Relaxed structures: amorphous Ge32S38Te30

A learned potential made each cell by melting and quenching, and DFT then relaxed it at 0 K.

A cell of the glass, with its volume free (Ge32S38Te30), relaxed in r2SCAN+rVV10:
100
Lattice="14.4573 0 0 0 14.4573 0 0 0 14.4573" pbc="T T T"
Ge 2.872 0.625 0.217
Te 3.442 6.206 0.354
S 4.512 10.382 0.507
S 10.147 4.347 0.592
Te 1.406 12.949 0.635
S 1.711 2.442 0.665
S 7.657 9.653 0.653
S 6.863 2.933 0.808
S 13.754 5.138 1.113
Ge 11.274 2.515 1.216
S 4.669 0.184 1.464
Ge 14.405 7.368 1.522
Ge 3.743 8.505 1.457
S 9.866 0.798 1.669
Ge 11.922 8.311 1.712
Ge 8.349 4.222 1.88
Ge 3.041 11.38 1.889
S 7.457 6.228 1.997
S 1.832 9.454 2.189
Ge 5.614 1.99 2.406
Ge 8.685 9.699 2.648
Te 11.067 10.614 2.641
Ge 1.781 2.66 2.923
Ge 14.166 4.083 3.001
S 12.436 2.578 3.149
Te 13.049 13.871 3.11
S 11.002 6.741 3.156
S 5.016 7.988 3.236
Ge 8.881 7.337 3.37
Te 4.082 3.789 3.531
Ge 8.924 1.384 3.617
S 7.265 11.12 3.66
Te 14.229 11.389 3.688
S 6.806 0.689 3.805
S 8.886 3.596 3.948
Te 3.805 11.917 4.315
Te 1.51 0.467 4.406
Ge 14.059 7.724 4.453
Ge 4.095 9.374 4.722
Te 14.056 5.182 5.335
S 9.635 0.282 5.409
Ge 11.793 14.086 5.409
Ge 7.215 10.568 5.825
Te 8.23 6.858 5.913
Te 1.9 8.51 5.887
Ge 13.355 11.007 6.134
Te 3.621 0.602 6.223
S 11.403 12.108 6.39
S 5.469 9.311 6.478
Te 9.286 9.303 6.639
Te 12.84 8.526 6.693
Ge 10.828 5.838 6.807
S 7.106 12.582 6.807
Te 13.403 0.955 6.98
S 10.299 3.548 6.985
Te 5.647 3.954 7.022
Te 2.213 6.187 7.593
Te 0.843 11.91 7.63
Te 2.139 1.868 8.166
S 8.186 1.222 8.508
Ge 9.108 3.224 8.79
Ge 3.63 3.984 8.779
S 10.265 6.553 9.011
Ge 6.986 12.2 9.003
S 13.473 4.669 9.062
Te 7.075 4.875 9.216
Te 4.114 7.375 9.183
S 6.049 10.21 9.407
S 11.94 10.511 9.431
Te 12.505 0.14 9.469
Ge 13.507 12.047 9.466
S 5.568 13.797 9.71
S 9.031 12.283 9.871
S 0.187 8.106 10.04
Ge 11.491 5.071 10.097
Ge 6.968 0.964 10.355
S 10.324 3.252 10.665
Ge 14.203 6.041 10.692
Te 0.761 0.729 10.941
Te 5.396 3.016 11.021
Te 2.778 11.103 11.12
Ge 12.852 9.161 11.215
Ge 3.152 8.517 11.321
Ge 6.65 9.829 11.533
S 8.657 8.869 11.696
S 1.502 5.179 11.762
Te 0.123 11.378 11.81
S 12.338 5.959 11.952
Te 3.515 0.67 12.141
Ge 8.566 12.558 12.057
S 5.244 8.304 12.301
Te 8.274 0.607 12.579
S 6.557 11.766 12.626
Ge 1.899 7.086 12.927
Te 13.492 14.36 13.064
S 10.203 11.717 13.328
Te 12.474 2.43 13.402
S 0.049 8.021 13.678
Ge 9.371 9.625 13.699
S 10.912 8.104 14.111

A cell of the glass, with its volume free (Ge32S38Te30), relaxed in r2SCAN+rVV10:
100
Lattice="14.4224 0 0 0 14.4224 0 0 0 14.4224" pbc="T T T"
Ge 5.306 1.652 0.006
Te 9.173 2.837 0.186
S 0.03 6.687 0.223
S 1.498 10.153 0.292
Ge 9.092 10.651 0.43
S 4.187 12.401 0.531
Ge 12.925 2.869 0.615
S 6.994 0.355 0.663
Te 8.183 7.031 0.762
Ge 14.187 8.825 0.772
S 0.473 3.621 1.412
S 7.331 11.508 1.436
S 3.61 1.584 1.532
Te 5.804 7.986 1.814
S 12.922 12.24 1.86
Ge 14.302 5.633 2.182
S 10.151 9.783 2.206
S 11.988 1.67 2.258
S 13.697 8.949 2.97
S 4.604 4.778 3.05
Te 11.839 5.695 3.14
Ge 11.129 11.605 3.093
Ge 4.412 2.569 3.329
S 2.816 9.526 3.417
S 1.453 6.089 3.686
Te 9.52 13.542 3.778
S 6.598 2.22 3.853
Ge 12.118 3.157 3.914
Ge 1.103 8.265 4.068
Ge 6.685 7.673 4.234
S 7.941 5.786 4.289
Te 3.708 13.163 4.25
Ge 6.269 4.358 4.477
Te 5.854 11.479 4.748
S 14.046 3.016 4.996
S 3.031 2.214 5.051
S 10.295 2.979 5.144
Te 8.43 9.378 5.117
Ge 4.16 9.599 5.225
Te 11.734 10.683 5.461
S 4.926 7.542 5.664
Te 11.905 6.563 6.062
Ge 10.309 12.769 6.135
Ge 14.184 12.657 6.488
S 5.653 4.426 6.618
Te 0.536 8.578 6.597
Ge 3.051 13.084 6.731
Ge 4.454 2.521 6.795
Ge 11.406 3.977 6.881
Te 12.099 0.161 6.987
Te 6.273 0.622 7.038
S 1.316 14.332 7.189
Ge 13.61 2.78 7.301
Te 2.685 10.3 7.327
Ge 8.146 8.879 7.677
Te 8.387 12.506 7.833
S 7.895 6.68 7.882
S 9.754 3.882 8.398
S 6.257 9.732 8.517
S 13.817 11.703 8.666
Te 4.783 13.454 8.653
Te 2.746 2.7 8.783
Te 14.037 5.168 8.797
Te 10.15 9.92 8.934
Te 11.691 7.451 9.006
Ge 9.547 5.945 9.188
Ge 9.659 0.188 9.254
Te 3.348 6.788 9.313
Ge 12.8 13.523 9.368
S 6.255 4.269 9.991
Ge 5.786 8.116 10.075
Ge 4.081 4.395 10.228
S 14.259 0.549 10.267
S 10.984 13.154 10.556
S 10.973 2.313 11.086
S 4.51 9.73 11.183
Te 7.797 0.57 11.282
Te 0.138 4.18 11.327
S 9.025 5.837 11.336
S 0.803 9.023 11.294
Ge 13.119 2.012 11.536
Ge 2.904 8.23 11.482
Ge 6.723 5.935 11.567
S 2.506 12.206 11.833
Te 7.063 12.376 11.871
Te 4.035 0.932 12.319
Ge 0.991 10.851 12.612
S 13.641 12.234 12.664
Ge 10.155 0.861 12.766
Te 3.451 4.226 12.891
Te 8.599 8.804 13.136
S 13.493 1.222 13.63
Te 3.616 6.95 13.614
S 10.285 12.244 13.843
Ge 2.465 13.59 13.773
Te 6.341 3.983 13.897
Te 11.244 4.614 14.04
S 12.359 9.239 14.029
Ge 12.321 11.463 14.27
Ge 6.252 12.765 14.344

A cell of the glass, with its volume free (Ge32S38Te30), relaxed in r2SCAN+rVV10:
100
Lattice="14.3809 0 0 0 14.3809 0 0 0 14.3809" pbc="T T T"
S 2.098 4.847 0.32
Ge 0.047 3.892 0.491
Te 4.204 0.926 0.578
Te 0.441 1.353 0.649
S 7.519 14.049 0.738
Te 10.399 2.637 0.76
Ge 9.726 13.364 0.756
Te 6.635 7.796 1.081
Te 4.437 11.955 1.816
Ge 2.858 7.61 1.955
Te 11.803 8.338 2.03
S 1.171 9.239 2.044
S 9.151 5.323 2.313
S 5.756 3.753 2.64
Ge 13.131 4.549 2.621
Ge 6.476 13.309 2.619
S 10.72 13.926 2.692
Te 5.022 9.318 2.759
Ge 4.352 1.907 2.933
Ge 0.288 1.364 3.208
Ge 11.144 6.079 3.15
Ge 7.585 6.705 3.242
Ge 14.062 8.213 3.297
S 7.847 11.775 3.461
Ge 7.73 2.408 3.638
Te 14.177 13.274 3.732
S 12.89 2.644 3.805
S 5.989 0.626 4.102
Te 0.435 5.869 4.072
Ge 9.548 12.934 4.309
Te 2.355 2.45 4.48
Ge 6.055 5.106 4.514
Te 8.734 8.478 4.728
Te 2.806 12.76 4.784
S 3.977 5.721 5.083
S 2.981 9.061 5.052
S 10.82 11.319 5.139
Te 13.628 9.675 5.466
Te 10.49 6.613 5.666
S 8.807 14.369 5.841
Te 7.166 3.436 6.074
Te 5.168 12.181 6.207
Te 0.688 13.552 6.424
Ge 1.381 8.897 6.611
S 12.253 0.49 6.779
Ge 4.116 9.924 6.785
S 0.237 3.332 7.101
Ge 3.816 6.538 7.184
S 1.606 6.82 7.44
Ge 10.406 11.517 7.357
Ge 10.342 14.008 7.521
S 5.285 8.173 7.638
Te 10.71 3.758 7.7
Ge 12.87 2.338 7.989
S 2.306 10.294 8.098
Te 8.101 10.64 8.202
Te 12.026 9.762 8.372
S 4.156 4.768 8.507
S 2.343 13.698 8.628
Te 7.067 13.084 9.128
S 4.965 1.274 9.163
Ge 0.978 3.467 9.366
Ge 2.673 1.433 9.547
Te 9.263 0.282 9.763
S 7.265 3.719 9.758
S 13.603 1.962 10.005
Ge 10.772 5.02 9.953
S 9.171 6.604 10.1
S 12.722 6.083 10.263
Ge 4.096 5.477 10.648
S 13.505 13.126 10.616
Ge 1.379 13.254 10.615
Ge 5.789 2.437 10.844
Te 4.327 10.133 10.759
Te 10.983 10.131 10.925
S 0.464 9.71 10.999
Ge 7.491 5.478 11.057
S 2.118 6.407 11.076
S 5.763 6.895 11.124
S 10.455 3.305 11.35
Ge 2.084 11.124 11.544
Ge 13.233 11.138 11.635
S 2.226 0.628 11.686
S 4.213 3.627 11.911
Te 8.039 11.764 12.135
S 6.706 0.981 12.23
Ge 12.88 5.866 12.504
S 13.571 3.79 12.813
Te 5.489 11.205 13.096
Ge 9.878 4.321 13.238
S 7.718 4.933 13.224
Ge 1.871 6.605 13.308
Te 10.979 0.512 13.474
S 10.92 6.273 13.509
S 14.141 7.363 13.535
S 3.296 8.078 14.041
Te 1.74 11.922 14.034
Te 13.368 11.367 14.221
Te 9.643 10.899 14.315
Ge 6.769 1.95 14.365

A cell of the glass, with its volume free (Ge32S38Te30), relaxed in r2SCAN+rVV10:
100
Lattice="14.3566 0 0 0 14.3566 0 0 0 14.3566" pbc="T T T"
Ge 13.218 2.502 0.316
S 8.667 10.016 0.312
S 11.121 1.844 0.752
Ge 7.206 8.346 0.757
Te 2.217 11.602 0.922
Te 8.778 13.922 0.905
S 7.978 3.554 1.025
Ge 10.208 3.842 0.992
S 13.864 4.529 1.047
Ge 13.861 13.364 1.167
Te 11.701 7.935 1.28
Ge 0.403 9.791 1.279
Ge 7.125 11.688 1.303
S 0.107 1.182 1.594
Te 1.398 7.411 1.674
Te 4.46 0.899 1.947
Te 11.109 12.625 1.875
Te 5.093 9.069 2.035
S 8.394 7.002 2.099
Ge 7.295 5.108 2.538
S 10.997 4.886 2.811
Te 4.762 5.337 2.92
Ge 7.842 1.144 3.227
Ge 4.161 2.886 3.633
Te 14.344 10.022 3.888
S 1.935 3.355 3.976
Te 4.742 13.509 4.051
S 9.935 1.594 4.184
Te 1.309 13.512 4.314
Ge 9.906 3.773 4.426
Te 7.709 13.048 4.44
Te 10.155 8.993 4.521
S 7.828 4.541 4.626
Te 11.518 13.185 4.588
Ge 12.058 10.648 5.032
S 13.141 2.095 5.074
Te 14.226 7.221 5.146
Te 2.86 10.792 5.829
Te 5.134 2.015 5.88
Ge 0.254 0.661 6.042
S 6.798 9.98 6.035
Ge 2.092 3.624 6.194
Te 3.481 8.077 6.174
S 10.788 4.568 6.324
Ge 8.808 9.299 6.744
Ge 12.598 3.354 6.795
Te 4.405 4.559 6.854
S 13.1 10.579 7.041
Ge 8.055 13.149 7.152
Te 0.188 5.085 7.252
S 1.633 1.768 7.407
S 8.616 7.173 7.387
Ge 13.599 8.425 7.363
S 5.755 13.535 7.372
S 13.268 13.729 7.358
S 9.102 0.894 7.622
Ge 5.465 8.985 7.563
S 11.94 7.366 8.403
Te 2.455 11.62 8.373
Te 9.637 10.947 8.555
S 1.032 8.204 8.741
S 12.225 2.675 8.918
Te 6.868 7.362 9.026
Ge 12.79 0.54 9.205
S 6.068 2.19 9.155
Ge 5.878 14.339 9.402
Te 4.8 10.607 9.476
Ge 11.098 9.038 9.706
Ge 9.218 0.609 9.804
S 0.426 0.136 10.181
Te 2.723 3.427 10.309
S 12.88 10.296 10.465
S 7.653 13.489 10.514
S 3.957 13.926 10.453
S 11.174 14.003 10.47
S 3.96 7.256 10.703
Ge 0.129 8.815 10.688
S 9.02 2.376 11.227
Ge 6.816 2.724 11.16
S 6.557 4.909 11.391
Ge 4.304 5.142 11.497
Ge 3.661 1.411 11.687
Te 10.109 7.792 11.703
S 1.654 10.005 11.78
Te 14.078 6.405 11.996
Ge 8.034 9.563 12.22
Ge 0.243 0.577 12.349
S 13.576 2.545 12.466
Ge 3.221 8.545 12.48
S 5.583 1.79 12.811
S 6.653 7.793 13.071
S 2.297 0.639 13.284
S 13.379 13.332 13.255
Te 5.68 12.089 13.385
S 10.74 4.933 13.468
Ge 1.954 6.799 13.617
Te 3.613 4.904 13.969
Te 12.749 9.785 13.969
Ge 12.591 5.946 14.222
Ge 4.176 10.178 14.212

A cell of the glass, with its volume free (Ge32S38Te30), relaxed in r2SCAN+rVV10:
100
Lattice="14.4653 0 0 0 14.4653 0 0 0 14.4653" pbc="T T T"
Ge 13.577 0.901 0.099
S 6.423 10.718 0.077
Te 1.534 8.664 0.234
S 6.58 5.538 0.372
S 9.683 11.763 0.437
Te 1.578 0.202 0.49
S 13.894 5.924 0.534
Ge 5.763 3.308 0.672
Te 14.227 10.761 0.698
S 12.624 13.46 0.811
Te 3.075 4.209 0.954
S 7.031 14.322 1.152
Ge 8.988 0.969 1.311
S 12.862 2.617 1.293
S 8.935 3.202 1.306
Ge 10.327 8.191 1.825
S 8.164 8.64 1.83
S 3.46 11.802 1.849
Ge 2.027 2.198 2.145
Ge 6.865 6.842 2.122
Te 4.491 7.92 2.164
S 10.845 6.193 2.619
Ge 13.075 6.233 2.577
S 10.24 0.113 2.944
S 5.93 2.765 3.01
Ge 13.268 9.892 2.972
Ge 14.221 2.548 3.089
Ge 4.594 10.336 3.144
S 11.04 9.829 3.175
Ge 7.904 3.678 3.256
S 14.27 7.943 3.454
S 6.548 11.314 3.543
S 7.731 5.798 3.894
Te 3.443 1.073 4.117
Te 13.532 4.582 4.509
Te 3.257 5.441 4.475
Te 1.477 13.533 4.603
Ge 9.182 0.889 4.736
S 2.959 10.349 4.705
Te 13.661 0.636 4.769
S 9.18 3.078 4.987
Te 13.56 11.216 5.22
S 7.194 14.421 5.228
Ge 6.926 10.624 5.631
S 6.703 8.43 5.726
Te 2.49 3.189 5.778
Te 11.654 7.368 6.07
S 8.963 11.252 6.254
S 10.376 0.003 6.399
Ge 8.453 13.367 6.742
Ge 3.829 10.284 6.779
Ge 13.371 9.134 6.867
S 5.535 11.72 6.957
Te 1.205 7.786 7.136
Te 4.644 5.679 7.25
Ge 5.161 8.235 7.386
Te 9.086 5.613 7.778
S 4.336 0.25 7.873
S 6.764 2.754 7.957
Ge 11.455 2.647 8.131
Te 1.944 11.502 8.194
Ge 11.525 6.265 8.468
Te 12.926 0.248 8.757
Ge 6.281 0.79 8.854
Te 12.461 10.34 8.947
S 7.811 13.608 8.851
Te 0.858 1.734 8.979
Te 13.275 4.457 9.031
Ge 8.24 3.771 9.399
S 6.062 8.486 9.431
Ge 3.415 13.352 9.444
Te 2.131 8.652 9.56
Ge 5.435 6.333 9.791
Ge 11.66 8.119 10.142
Te 9.952 2.142 10.332
Te 3.371 3.605 10.299
S 4.932 11.989 10.397
Ge 1.945 0.291 10.917
S 9.653 8.616 10.922
S 5.82 1.132 11.02
Te 3.049 6.226 11.178
Ge 13.074 14.125 11.324
Te 7.085 5.005 11.428
S 0.559 13.092 11.62
Te 13.685 7.928 11.789
S 11.458 12.658 11.836
Ge 5.801 13.497 11.773
S 7.878 12.874 12.165
S 13.062 1.563 12.486
Te 10.694 5.03 12.539
Ge 8.97 7.147 12.597
Te 2.571 2.223 12.698
Te 2.869 10.085 12.78
Ge 12.291 6.715 13.585
S 4.471 13.68 13.553
S 9.971 0.868 13.785
Ge 10.893 13.323 13.892
S 11.166 8.567 14.281
Ge 4.384 11.558 14.303
Ge 7.677 12.56 14.361

A cell of the glass, with its volume free (Ge32S38Te30), relaxed in r2SCAN+rVV10:
100
Lattice="14.4489 0 0 0 14.4489 0 0 0 14.4489" pbc="T T T"
S 8.987 8.765 0.013
Te 13.202 7.894 0.116
S 7.428 5.6 0.153
S 11.36 11.178 0.211
Te 1.009 1.446 0.575
Ge 5.965 13.288 0.708
Te 11.795 3.867 0.824
Te 1.866 10.951 1.042
S 8.173 12.583 1.247
Te 8.382 2.091 1.883
Te 1.724 8.442 1.996
S 2.022 4.87 2.201
Ge 11.427 10.993 2.429
Ge 1.977 2.666 2.695
S 11.696 13.183 2.652
Te 4.333 7.902 2.906
Te 0.968 13.043 3.035
Te 9.605 6.151 3.179
S 13.109 9.71 3.178
Te 6.478 0.754 3.274
S 5.463 4.275 3.344
Ge 8.193 11.824 3.297
S 9.626 10.075 3.372
Ge 4.379 2.325 3.468
Ge 3.654 5.524 3.595
S 6.123 11.05 3.703
Te 10.419 3.788 4.352
S 0.703 2.624 4.521
Ge 14.191 11.211 4.476
Ge 11.461 13.462 4.845
Te 7.558 6.935 4.882
Ge 0.095 0.457 4.98
Te 8.902 13.516 5.215
S 12.29 1.005 5.31
Te 13.3 5.65 5.548
S 4.047 1.682 5.625
Te 3.435 12.382 5.636
S 2.98 5.425 5.763
Te 1.584 9.992 5.945
Ge 5.695 10.784 5.937
S 12.676 11.943 5.978
Te 10.751 9.136 6.442
Ge 10.989 5.034 6.572
Ge 9.385 6.937 6.701
Te 4.744 8.518 6.701
Ge 3.623 3.529 6.776
Te 0.227 7.488 7.172
S 0.44 0.116 7.251
Te 9.226 1.568 7.532
Te 7.716 10.959 7.469
Ge 2.304 13.489 7.734
S 5.559 3.672 7.934
S 1.846 3.373 8.136
Ge 12.486 8.513 8.22
Te 11.061 3.407 8.599
S 8.185 6.488 8.601
S 3.906 0.292 8.673
Ge 6.303 9.06 8.852
Ge 9.995 13.58 8.926
S 11.827 6.598 9.259
S 1.783 11.967 9.334
Te 7.787 0.548 9.596
Ge 2.584 1.822 9.577
Te 3.536 6.529 9.673
Ge 4.846 4.322 9.943
Ge 9.783 7.122 10.006
Te 13.282 10.284 9.979
S 11.727 0.346 10.058
S 9.415 9.315 10.101
Te 5.602 11.504 10.274
S 0.818 0.969 10.647
S 3.827 2.75 11.144
S 6.697 4.687 11.149
Ge 1.363 13.308 11.097
Ge 11.088 10.132 11.346
S 10.056 12.118 11.606
S 12.5 2.868 11.817
S 6.612 8.098 11.793
Ge 4.318 7.434 11.946
Ge 11.709 13.651 11.918
S 9.842 6.203 12.028
Te 2.37 9.167 12.158
Ge 3.965 11.223 12.249
Ge 7.33 10.517 12.287
Te 13.978 6.52 12.377
S 8.915 2.77 12.533
S 3.011 13.231 12.627
Te 13.926 12.462 12.695
S 7.018 14.09 13.143
Ge 8.162 7.133 13.203
Ge 10.957 2.32 13.336
Ge 5.894 4.675 13.256
Ge 13.516 4.148 13.369
S 4.037 5.902 13.534
S 1.174 3.429 13.673
Ge 11.096 9.173 13.673
S 11.076 0.164 13.864
Ge 7.522 1.645 13.907
S 5.467 2.652 14.002
Te 5.455 10.651 14.282
